Relaxed crystal structures

Na2TaNbO4 (P-3m1), relaxed in r2SCAN:
{"group": "P-3m1", "cell": {"a": 2.949, "c": 23.066}, "sites": [["Na", "1a", 0, 0, 0], ["Na", "1b", 0, 0, 0.5], ["Na", "2c", 0, 0, 0.2497], ["Nb", "2d", "1/3", "2/3", 0.1249], ["Ta", "2d", "2/3", "1/3", 0.3749], ["O", "2d", "2/3", "1/3", 0.0683], ["O", "2d", "2/3", "1/3", 0.1814], ["O", "2d", "1/3", "2/3", 0.318], ["O", "2d", "1/3", "2/3", 0.4317]]}

Na2TaNbO4 (P-6m2), relaxed in r2SCAN:
{"group": "P-6m2", "cell": {"a": 2.949, "c": 34.598}, "sites": [["Na", "2g", 0, 0, 0.0832], ["Na", "2g", 0, 0, 0.2497], ["Na", "2g", 0, 0, 0.4166], ["Nb", "1e", "2/3", "1/3", 0], ["Nb", "2h", "1/3", "2/3", 0.1665], ["Ta", "2i", "2/3", "1/3", 0.3332], ["Ta", "1d", "1/3", "2/3", 0.5], ["O", "2h", "1/3", "2/3", 0.0377], ["O", "2i", "2/3", "1/3", 0.1288], ["O", "2i", "2/3", "1/3", 0.2042], ["O", "2h", "1/3", "2/3", 0.2952], ["O", "2h", "1/3", "2/3", 0.3711], ["O", "2i", "2/3", "1/3", 0.4621]]}

Na2TaNbO4 (Pm), relaxed in r2SCAN:
{"group": "Pm", "cell": {"a": 5.263, "b": 2.93, "c": 6.087, "beta": 108.26}, "sites": [["Nb", "1a", 0.041, 0, 0], ["Ta", "1b", 0.4656, 0.5, -0.0063], ["Na", "1b", -0.0004, 0.5, 0.4826], ["Na", "1a", 0.5197, 0, 0.5101], ["O", "1b", 0.261, 0.5, 0.2503], ["O", "1a", 0.7393, 0, 0.1921], ["O", "1a", 0.2639, 0, 0.7434], ["O", "1b", 0.7594, 0.5, 0.8043]]}
